Relaxed structures: Fd-3m La2Zr2O7(110) on R-3c PrAlO3(10-14)

1 cell of La2Zr2O7(110) on 2 of PrAlO3(10-14), with [1-10] along [20-2-1]; the film is strained by −1.1% and −1.4% in the plane and +1.1% along its normal. The learned potential PET-MAD placed the film on the substrate, for up to three pairs of terminations. DFT then relaxed up to 6 Å on each side of the interface, with the rest of the substrate held and the rest of the film rigid, and the same atoms of each slab alone.

The strained slab of Fd-3m La2Zr2O7(110) alone (20 La, 70 O and 20 Zr atoms), relaxed in r2SCAN+rVV10:
110
Lattice="0 7.5216 0 -10.6693 0 0 0 0 33.6" pbc="T T F"
O -7.344 2.002 7.003
O -7.348 5.418 7.003
La -5.862 7.478 7.215
Zr -6.25 3.713 7.333
O -4.716 2.241 7.58
O -4.716 5.182 7.577
O -3.789 7.473 8.71
La -8.73 1.803 9.017
O -2.511 3.711 9.034
La -8.73 5.621 9.013
O -9.931 3.711 9.128
O -10.276 7.473 9.101
O -7.119 7.473 9.064
Zr -3.469 1.927 9.161
O -6.926 3.713 9.169
Zr -3.47 5.496 9.158
O -2.04 1.526 10.643
O -2.037 5.896 10.637
O -4.742 2.104 10.682
O -4.742 5.322 10.679
La -0.68 3.712 10.913
Zr -0.658 7.471 10.903
Zr -6.095 3.713 11.086
La -6.176 7.473 11.131
O -10.036 1.503 11.383
O -7.365 2.145 11.373
O -7.364 5.282 11.374
O -10.033 5.921 11.383
Zr -8.71 1.832 12.947
La -3.376 1.832 12.947
O -9.593 3.711 12.949
O -5.181 3.719 12.947
O -2.024 3.71 12.948
Zr -8.708 5.593 12.945
La -3.375 5.593 12.947
O -7.824 7.476 12.946
O -4.727 7.475 12.947
O -1.572 7.462 12.948
O -10.031 1.511 14.55
O -7.386 2.152 14.545
O -7.382 5.275 14.547
O -10.037 5.912 14.544
Zr -6.043 3.713 14.873
La -0.707 3.714 14.873
La -6.043 7.475 14.873
Zr -0.707 7.474 14.873
O -2.046 1.516 15.2
O -4.703 2.151 15.201
O -4.696 5.271 15.2
O -2.052 5.917 15.204
La -8.71 1.832 16.8
Zr -3.373 1.832 16.798
O -10.061 3.715 16.8
O -6.906 3.701 16.8
O -2.49 3.715 16.799
La -8.71 5.593 16.799
Zr -3.375 5.592 16.8
O -10.516 7.48 16.8
O -7.358 7.471 16.8
O -4.258 7.472 16.802
O -2.047 1.514 18.4
O -4.702 2.151 18.396
O -4.696 5.272 18.402
O -2.051 5.913 18.398
Zr -6.041 3.713 18.726
La -0.708 3.714 18.725
La -6.041 7.475 18.726
Zr -0.709 7.474 18.726
O -10.03 1.51 19.052
O -7.387 2.156 19.057
O -7.38 5.277 19.052
O -10.038 5.911 19.054
Zr -8.71 1.832 20.653
La -3.376 1.832 20.652
O -9.593 3.711 20.655
O -5.181 3.719 20.653
O -2.024 3.71 20.653
Zr -8.708 5.593 20.651
La -3.375 5.593 20.653
O -7.824 7.476 20.651
O -4.727 7.475 20.653
O -1.572 7.462 20.653
O -10.033 1.498 22.207
O -7.359 2.14 22.219
O -7.36 5.286 22.219
O -10.034 5.928 22.201
Zr -6.095 3.715 22.51
La -6.191 7.474 22.458
La -0.679 3.715 22.694
Zr -0.654 7.471 22.696
O -4.734 2.114 22.906
O -4.736 5.314 22.911
O -2.035 1.522 22.96
O -2.032 5.901 22.971
Zr -3.475 1.929 24.431
O -9.911 3.712 24.448
O -6.923 3.711 24.419
Zr -3.477 5.493 24.438
O -10.257 7.472 24.493
O -7.075 7.472 24.54
La -8.722 1.801 24.574
O -2.51 3.711 24.556
La -8.723 5.624 24.584
O -3.783 7.474 24.883
O -4.719 2.244 26.013
O -4.719 5.178 26.018
Zr -6.249 3.712 26.26
La -5.845 7.485 26.386
O -7.354 2.006 26.594
O -7.363 5.408 26.596
